Relaxed crystal structures

HfCuSn (F-43m), relaxed in r2SCAN:
{"group": "F-43m", "cell": {"a": 6.162}, "sites": [["Hf", "4a", 0, 0, 0], ["Sn", "4b", 0.5, 0.5, 0.5], ["Cu", "4c", 0.25, 0.25, 0.25]]}

Sc2ZnSn (Fm-3m), relaxed in r2SCAN:
{"group": "Fm-3m", "cell": {"a": 6.884}, "sites": [["Sn", "4a", 0, 0, 0], ["Zn", "4b", 0.5, 0.5, 0.5], ["Sc", "8c", 0.25, 0.25, 0.25]]}

ThSnH (Cmcm), relaxed in r2SCAN:
{"group": "Cmcm", "cell": {"a": 4.265, "b": 12.177, "c": 4.62}, "sites": [["Th", "4c", 0, 0.155, 0.25], ["Sn", "4c", 0, 0.4278, 0.25], ["H", "4c", 0, 0.7486, 0.25]]}

AuSn2 (I4/mcm), relaxed in r2SCAN:
{"group": "I4/mcm", "cell": {"a": 6.581, "c": 6.617}, "sites": [["Au", "4a", 0, 0, 0.25], ["Sn", "8h", 0.1634, 0.6634, 0]]}

CuSn2 (I4/mcm), relaxed in r2SCAN:
{"group": "I4/mcm", "cell": {"a": 6.702, "c": 5.564}, "sites": [["Cu", "4a", 0, 0, 0.25], ["Sn", "8h", 0.1656, 0.6656, 0]]}

NaPbSn (P-6m2), relaxed in r2SCAN:
{"group": "P-6m2", "cell": {"a": 5.429, "c": 3.307}, "sites": [["Na", "1a", 0, 0, 0], ["Sn", "1d", "1/3", "2/3", 0.5], ["Pb", "1f", "2/3", "1/3", 0.5]]}

CaAlSn (P-6m2), relaxed in r2SCAN:
{"group": "P-6m2", "cell": {"a": 4.505, "c": 8.994}, "sites": [["Ca", "1a", 0, 0, 0], ["Ca", "1b", 0, 0, 0.5], ["Al", "2h", "1/3", "2/3", 0.1801], ["Sn", "2i", "2/3", "1/3", 0.2662]]}

SrAlSn (P63mc), relaxed in r2SCAN:
{"group": "P6_3mc", "cell": {"a": 4.557, "c": 9.846}, "sites": [["Sr", "2a", 0, 0, 0], ["Al", "2b", "1/3", "2/3", 0.7815], ["Sn", "2b", "1/3", "2/3", 0.2275]]}

Hg2PbSn (P4/mmm), relaxed in r2SCAN:
{"group": "P4/mmm", "cell": {"a": 4.878, "c": 4.459}, "sites": [["Sn", "1a", 0, 0, 0], ["Pb", "1c", 0.5, 0.5, 0], ["Hg", "2e", 0, 0.5, 0.5]]}
